Relaxed point defects in Bi2O3 (P4/nmm)

Each is one defect in a periodic cell, named by the atoms that it adds and removes. Nearby atoms may have rearranged, and its site needn't be the most stable one. Unless it was free, the lattice is the bulk crystal's, which may come from another functional.

Bi in place of one O atom (Bi33O47, charge +4, atomic moments summing to 0.7 μB), loosely relaxed in r2SCAN+rVV10:
80
Lattice="-7.8916 -7.8916 0 7.8916 -7.8916 0 0 -7.8916 10.6012" pbc="T T T"
O -4.93 -6.901 0.057
Bi 0.757 -14.793 0.918
Bi -2.721 -6.901 0.922
Bi -2.959 -10.874 1.122
Bi 0.986 -10.83 1.118
Bi 4.933 -10.825 1.12
Bi 0.987 -2.977 1.12
Bi 1.061 -6.903 1.15
Bi 4.86 -6.903 1.151
O 2.966 -6.907 2.734
O -0.839 -14.795 2.832
O -1.128 -6.903 2.829
O -4.923 -11.038 2.932
O 2.968 -10.683 2.938
Bi 2.964 -14.792 2.963
O -2.96 -12.93 2.964
O 0.999 -8.773 2.954
O 4.931 -8.776 2.957
O 1.001 -5.042 2.963
O -0.955 -10.878 3.062
O 6.921 -10.841 3.061
O 1.485 -16.322 3.778
O 1.489 -13.292 3.827
O 4.42 -13.293 3.846
O -3.471 -8.427 3.804
Bi -1.061 -16.705 3.914
Bi -4.926 -12.993 3.888
Bi -1.065 -12.893 3.926
Bi -0.907 -8.827 3.897
Bi 2.964 -8.719 3.881
Bi -0.903 -4.988 3.907
Bi -4.942 -9.715 4.54
Bi 2.951 -11.99 4.562
Bi 0.986 -14.793 6.537
Bi 4.924 -14.794 6.536
Bi 0.938 -18.858 6.692
Bi -2.909 -14.794 6.681
Bi -2.915 -10.957 6.69
Bi 0.938 -10.723 6.691
Bi 4.977 -10.733 6.696
Bi 0.934 -6.903 6.685
O 1.034 -16.842 7.471
O -4.93 -14.794 7.519
O 2.95 -14.793 7.506
O 4.866 -12.752 7.472
O 1.037 -12.746 7.459
O -3.022 -8.946 7.484
O -0.924 -14.792 7.61
O -4.935 -11.02 7.551
O 2.956 -10.672 7.556
O -1.056 -6.901 7.605
O -0.99 -18.747 7.681
O -2.895 -16.704 7.718
O -6.967 -12.886 7.719
O -2.894 -12.879 7.709
O -0.99 -10.839 7.679
O 0.925 -8.807 7.727
Bi -1.066 -20.686 9.204
Bi -0.906 -16.796 9.205
Bi 2.959 -16.79 9.2
Bi -0.907 -12.791 9.202
Bi 2.959 -12.798 9.2
Bi -1.067 -8.903 9.207
Bi -4.93 -16.733 9.274
Bi -4.93 -12.853 9.27
O -0.9 -14.793 10.445
O 2.96 -14.793 10.425
O 0.906 -20.737 10.519
O 2.965 -18.814 10.534
O -4.927 -18.664 10.54
O -2.868 -16.744 10.536
O 6.822 -14.793 10.452
O -2.867 -12.844 10.526
O 0.906 -8.851 10.529
O -0.985 -18.743 10.575
O 1.053 -16.842 10.584
O 4.86 -16.839 10.583
O 1.054 -12.745 10.581
O 4.859 -12.748 10.581
O -0.986 -10.845 10.575
